Relaxed structures: I4/mcm Zr2Ni(110) on Fm-3m ScAs(100)

3 cells of Zr2Ni(110) on 5 of ScAs(100), with [1-11] along [001]; the film is strained by +4.0% and +0.4% in the plane and −2.5% along its normal. The learned potential PET-MAD placed the film on the substrate, for up to three pairs of terminations. DFT then relaxed up to 6 Å on each side of the interface, with the rest of the substrate held and the rest of the film rigid, and the same atoms of each slab alone.

The interface (25 As, 18 Ni, 25 Sc and 36 Zr atoms), relaxed in r2SCAN+rVV10:
104
Lattice="3.868 3.868 0 -11.6041 7.7361 0 0 0 38.4" pbc="T T F"
As -1.932 1.936 6.681
As 1.936 1.936 6.681
As -5.8 5.804 6.681
As -1.932 5.804 6.681
As -5.8 9.672 6.681
Sc -0.002 0.005 6.861
Sc -3.87 3.873 6.861
Sc -0.002 3.873 6.861
Sc -7.738 7.741 6.861
Sc -3.87 7.741 6.861
As -0.001 0.001 9.501
Sc -1.934 1.936 9.479
Sc 1.934 1.936 9.479
As -3.869 3.869 9.501
As -0.001 3.869 9.501
Sc -5.802 5.804 9.479
Sc -1.934 5.804 9.479
As -7.737 7.737 9.501
As -3.869 7.737 9.501
Sc -5.802 9.672 9.479
Sc 0 0 12.218
As -1.934 1.934 12.218
As 1.934 1.934 12.218
Sc -3.868 3.868 12.218
Sc 0 3.868 12.218
As -5.802 5.802 12.218
As -1.934 5.802 12.218
Sc -7.736 7.736 12.218
Sc -3.868 7.736 12.218
As -5.802 9.67 12.218
Sc -1.933 1.938 14.929
As -0.003 3.874 14.868
Sc -5.795 5.779 14.941
Sc -1.953 5.802 14.909
As -7.733 7.744 14.929
As -3.877 7.728 14.936
Sc -9.654 9.681 14.922
Sc -5.817 9.695 14.938
As 0.002 0.016 14.964
As -3.872 3.861 14.968
Sc -0.004 3.883 17.409
Sc -7.66 7.72 17.523
Sc -3.977 7.757 17.535
Sc 0.052 0.11 17.617
Sc -3.911 3.775 17.617
As -1.934 1.939 17.764
As -5.777 5.756 17.813
As -5.848 9.716 17.788
As 1.959 1.996 18.077
As -1.953 5.777 18.15
Zr -1.501 3.539 20.066
Zr 1.518 4.14 20.057
Zr -6.499 4.681 20.238
Zr -3.777 5.662 20.197
Zr -8.932 6.787 20.247
Zr -7.845 9.743 20.175
Zr 0.573 1.194 21.213
Zr -0.558 6.457 21.192
Zr -5.802 7.697 21.408
Ni -1.928 1.896 22.135
Ni 2.541 3.17 22.215
Ni -2.537 4.484 22.222
Ni -7.729 5.756 22.273
Ni -3.165 7.046 22.286
Ni -8.436 8.34 22.268
Zr 0.007 3.829 22.9
Zr -5.117 5.112 23.012
Zr -6.487 10.273 23.009
Zr -0.851 0.823 24.413
Zr -3.009 2.959 24.413
Zr -2.085 5.967 24.423
Zr -7.278 7.278 24.434
Zr -4.329 8.114 24.435
Zr -9.516 9.419 24.419
Zr 0 3.826 25.905
Zr -5.157 5.115 25.905
Zr -6.447 10.273 25.905
Ni -1.934 1.891 26.648
Ni -3.224 7.048 26.648
Ni -8.381 8.337 26.648
Ni 2.579 3.179 26.651
Ni -2.579 4.468 26.651
Ni -7.736 5.758 26.651
Zr 0.645 1.25 27.393
Zr -0.644 6.408 27.393
Zr -5.802 7.697 27.393
Zr -1.467 3.39 28.909
Zr 1.463 4.259 28.907
Zr -6.625 4.679 28.909
Zr -3.695 5.548 28.907
Zr -8.852 6.837 28.907
Zr -7.914 9.837 28.909
Zr 0.635 1.241 30.322
Zr -0.655 6.399 30.322
Zr -5.812 7.688 30.322
Ni -1.935 1.898 31.111
Ni 2.573 3.181 31.098
Ni -2.584 4.47 31.098
Ni -7.742 5.759 31.098
Ni -3.224 7.056 31.111
Ni -8.382 8.345 31.111
Zr 0 3.826 31.723
Zr -5.157 5.116 31.723
Zr -6.447 10.273 31.723

The strained slab of I4/mcm Zr2Ni(110) alone (18 Ni and 36 Zr atoms), relaxed in r2SCAN+rVV10:
54
Lattice="3.868 3.868 0 -11.6041 7.7361 0 0 0 25.6" pbc="T T F"
Zr -1.414 3.421 7.089
Zr 1.394 4.244 7.09
Zr -6.572 4.712 7.089
Zr -3.763 5.533 7.09
Zr -8.919 6.82 7.089
Zr -7.861 9.868 7.09
Zr 0.636 1.253 8.211
Zr -0.655 6.411 8.211
Zr -5.812 7.7 8.21
Ni -1.943 1.897 9.07
Ni 2.57 3.187 9.075
Ni -2.587 4.476 9.075
Ni -7.745 5.765 9.076
Ni -3.232 7.054 9.07
Ni -8.39 8.344 9.07
Zr -0.008 3.831 9.858
Zr -5.166 5.121 9.858
Zr -6.455 10.277 9.858
Zr -0.835 0.825 11.283
Zr -3.047 2.967 11.282
Zr -2.124 5.982 11.283
Zr -7.282 7.272 11.282
Zr -4.337 8.124 11.282
Zr -9.494 9.414 11.282
Zr -0.007 3.829 12.775
Zr -5.164 5.118 12.775
Zr -6.453 10.275 12.775
Ni -1.941 1.894 13.518
Ni 2.572 3.182 13.521
Ni -2.585 4.471 13.521
Ni -7.742 5.761 13.521
Ni -3.23 7.051 13.518
Ni -8.388 8.34 13.518
Zr 0.638 1.253 14.264
Zr -0.651 6.411 14.264
Zr -5.808 7.7 14.264
Zr -1.474 3.393 15.78
Zr 1.456 4.262 15.778
Zr -6.631 4.683 15.78
Zr -3.701 5.551 15.778
Zr -8.859 6.84 15.778
Zr -7.921 9.84 15.78
Zr 0.628 1.244 17.192
Zr -0.661 6.402 17.192
Zr -5.819 7.691 17.192
Ni -1.941 1.901 17.981
Ni 2.567 3.184 17.968
Ni -2.591 4.473 17.968
Ni -7.748 5.762 17.968
Ni -3.231 7.059 17.981
Ni -8.388 8.348 17.981
Zr -0.006 3.83 18.593
Zr -5.164 5.119 18.593
Zr -6.453 10.276 18.593

The interface (25 As, 18 Ni, 25 Sc and 36 Zr atoms), relaxed in r2SCAN+rVV10:
104
Lattice="3.868 3.868 0 -11.6041 7.7361 0 0 0 38.4" pbc="T T F"
As -1.932 1.936 6.899
As 1.936 1.936 6.899
As -5.8 5.804 6.899
As -1.932 5.804 6.899
As -5.8 9.672 6.899
Sc -0.002 0.005 7.08
Sc -3.87 3.873 7.08
Sc -0.002 3.873 7.08
Sc -7.738 7.741 7.08
Sc -3.87 7.741 7.08
As -0.001 0.001 9.719
Sc -1.934 1.936 9.697
Sc 1.934 1.936 9.697
As -3.869 3.869 9.719
As -0.001 3.869 9.719
Sc -5.802 5.804 9.697
Sc -1.934 5.804 9.697
As -7.737 7.737 9.719
As -3.869 7.737 9.719
Sc -5.802 9.672 9.697
Sc 0 0 12.437
As -1.934 1.934 12.437
As 1.934 1.934 12.437
Sc -3.868 3.868 12.437
Sc 0 3.868 12.437
As -5.802 5.802 12.437
As -1.934 5.802 12.437
Sc -7.736 7.736 12.437
Sc -3.868 7.736 12.437
As -5.802 9.67 12.437
Sc -1.97 1.918 15.149
As 3.838 3.838 15.11
Sc -5.787 5.817 15.056
Sc -9.695 9.623 15.149
As -0.017 3.842 15.151
As -3.846 3.862 15.195
Sc -1.928 5.813 15.176
As -7.739 7.746 15.205
As -3.859 7.761 15.184
Sc -5.79 9.67 15.168
Sc 3.673 3.745 17.67
As -5.746 5.864 17.659
Sc -0.057 3.701 17.756
Sc -3.82 3.975 17.898
Sc -7.67 7.775 17.902
Sc -3.737 7.834 17.895
As -1.882 5.853 18.019
As -9.767 9.555 18.054
As -2.001 1.867 18.195
As -5.763 9.712 18.279
Zr -0.182 5.34 20.132
Zr -10.427 7.816 20.113
Zr -5.442 6.256 20.159
Ni -8.588 9.785 20.234
Ni -2.083 3.288 20.302
Ni 2.432 4.558 20.294
Ni -2.862 5.763 20.315
Ni -8.038 6.858 20.494
Ni -3.523 8.226 20.642
Zr -6.198 8.934 21.24
Zr 0.436 2.683 21.279
Zr -4.676 3.825 21.441
Zr -8.187 11.138 22.729
Zr -1.698 4.676 22.774
Zr 1.302 5.577 22.799
Zr -3.901 6.823 22.83
Zr -9.053 8.149 22.795
Zr -6.914 5.975 22.855
Zr 0.43 2.554 24.266
Zr -4.73 3.837 24.332
Zr -6.051 8.985 24.282
Ni -2.158 3.189 25.023
Ni 2.354 4.479 25.02
Ni -2.803 5.769 25.02
Ni -7.961 7.058 25.02
Ni -3.447 8.347 25.023
Ni -8.605 9.636 25.023
Zr -0.224 5.125 25.765
Zr -5.381 6.414 25.765
Zr -10.539 7.704 25.765
Zr -1.046 2.118 27.265
Zr 1.888 2.974 27.265
Zr -3.269 4.264 27.265
Zr -2.336 7.276 27.265
Zr -7.493 8.565 27.265
Zr -4.559 9.421 27.265
Zr -0.227 5.127 28.734
Zr -5.384 6.417 28.734
Zr -10.541 7.706 28.734
Ni -2.162 3.195 29.513
Ni 2.351 4.483 29.502
Ni -2.806 5.772 29.502
Ni -7.963 7.062 29.502
Ni -3.451 8.353 29.513
Ni -8.608 9.642 29.513
Zr 0.415 2.549 30.394
Zr -4.742 3.838 30.394
Zr -6.032 8.996 30.394
Zr -1.624 4.732 31.535
Zr 1.169 5.533 31.528
Zr -6.781 6.021 31.535
Zr -3.989 6.823 31.528
Zr -9.146 8.112 31.528
Zr -8.07 11.178 31.535

The strained slab of I4/mcm Zr2Ni(110) alone (18 Ni and 36 Zr atoms), relaxed in r2SCAN+rVV10:
54
Lattice="3.868 3.868 0 -11.6041 7.7361 0 0 0 25.6" pbc="T T F"
Zr -0.294 5.122 7.058
Zr -5.451 6.411 7.058
Zr -10.608 7.7 7.058
Ni -2.23 3.189 7.621
Ni 2.283 4.477 7.623
Ni -2.874 5.766 7.623
Ni -8.032 7.056 7.623
Ni -3.519 8.346 7.621
Ni -8.676 9.635 7.621
Zr 0.349 2.541 8.441
Zr -4.809 3.831 8.441
Zr -6.098 8.988 8.441
Zr 3.391 3.399 9.838
Zr -1.767 4.688 9.838
Zr 1.177 5.552 9.838
Zr -6.924 5.978 9.838
Zr -3.981 6.841 9.838
Zr -9.138 8.131 9.838
Zr 0.35 2.542 11.369
Zr -4.807 3.832 11.369
Zr -6.096 8.989 11.369
Ni -2.228 3.185 12.084
Ni 2.284 4.476 12.08
Ni -2.874 5.765 12.08
Ni -8.031 7.054 12.08
Ni -3.518 8.343 12.084
Ni -8.675 9.632 12.084
Zr -0.294 5.121 12.825
Zr -5.452 6.411 12.825
Zr -10.609 7.7 12.825
Zr -1.117 2.115 14.325
Zr 1.818 2.971 14.326
Zr -3.34 4.26 14.326
Zr -2.406 7.272 14.325
Zr -7.563 8.561 14.325
Zr -4.629 9.417 14.326
Zr -0.297 5.124 15.795
Zr -5.454 6.413 15.795
Zr -10.612 7.702 15.795
Ni -2.232 3.192 16.573
Ni 2.281 4.479 16.562
Ni -2.877 5.769 16.562
Ni -8.034 7.058 16.562
Ni -3.521 8.349 16.573
Ni -8.679 9.638 16.573
Zr 0.345 2.545 17.455
Zr -4.813 3.835 17.455
Zr -6.102 8.992 17.455
Zr -1.694 4.728 18.596
Zr 1.098 5.53 18.588
Zr -6.851 6.017 18.596
Zr -4.059 6.819 18.588
Zr -9.216 8.108 18.588
Zr -8.141 11.175 18.596
